Crystal record: MgAg2I4 (I-42m)

This crystal was built from BeCu2I4 (I-42m; itself a constructed crystal) by replacing Be by Mg, then replacing Cu by Ag.

How was it computed?
VASP relaxed the cell in HSE06, with PBE PAW potentials (Mg, Ag, I_GW), a 500 eV cutoff, Gaussian smearing of 0.02 eV, 25% exact exchange screened at 0.2 1/Å, and energies, forces and stresses corrected to twice the k-points along each axis by r2SCAN's change. A copy was also relaxed with r2SCAN (VASP).

Computing times, on virtual CPUs of a shared Intel Xeon server
Method | k-points | One run
HSE06 (VASP) | 2×2×2 | 3.1 min on 2 CPUs
r2SCAN (VASP) | 6×6×6 | 3.7 min on 6 CPUs
r2SCAN+D3(BJ) (VASP) | 6×6×6 | 13 min on 2 CPUs
One run is the wall time to compute the 7-atom cell from scratch, at fixed geometry with those k-points, plus any analysis of its bands, orbitals and charges, which differs between methods. Semilocal runs correct the energies, forces and stresses of HSE06 (VASP) for a coarse k-mesh, and a single run's time leaves them out.

Spin-orbit coupling is left out of the properties listed below, though the crystal holds I. The formation energy's elemental references include the I2 molecule. The HSE06 k-mesh is coarse, which can put its gap about 0.1 eV off.

Where are the atoms?
The crystal is tetragonal (I-42m). Its primitive cell in JSON:
{"lattice_angstrom": [[-3.3094, 3.3094, 6.2758], [3.3094, -3.3094, 6.2758], [3.3094, 3.3094, -6.2758]], "species": ["Mg", "Ag", "Ag", "I", "I", "I", "I"], "fractional": [[0.0, 0.0, 0.0], [0.25, 0.75, 0.5], [0.75, 0.25, 0.5], [0.872, 0.3647, 0.0], [0.6353, 0.6353, 0.5073], [0.3647, 0.872, 0.0], [0.128, 0.128, 0.4927]]}

What is known of its stability?
At 0 K, PBEsol in the program VASP finds no imaginary vibration at the zone centre.

What does the calculation predict?
Method | Band gap (eV) | Formation energy (eV/atom) | Volume per atom (Å³) | Bulk modulus (GPa)
HSE06 | 3.46 | −0.809 | 39.28 | 11
r2SCAN | 2.82 | −0.819 | 38.00 | 14

In HSE06 the gap is direct; the valence edge is mainly I p and Ag d; the conduction edge is mainly Ag s and I s. Local-orbital PBEsol+D3(BJ) in the program SIESTA disagrees on the volume per atom, giving 33.55 Å³.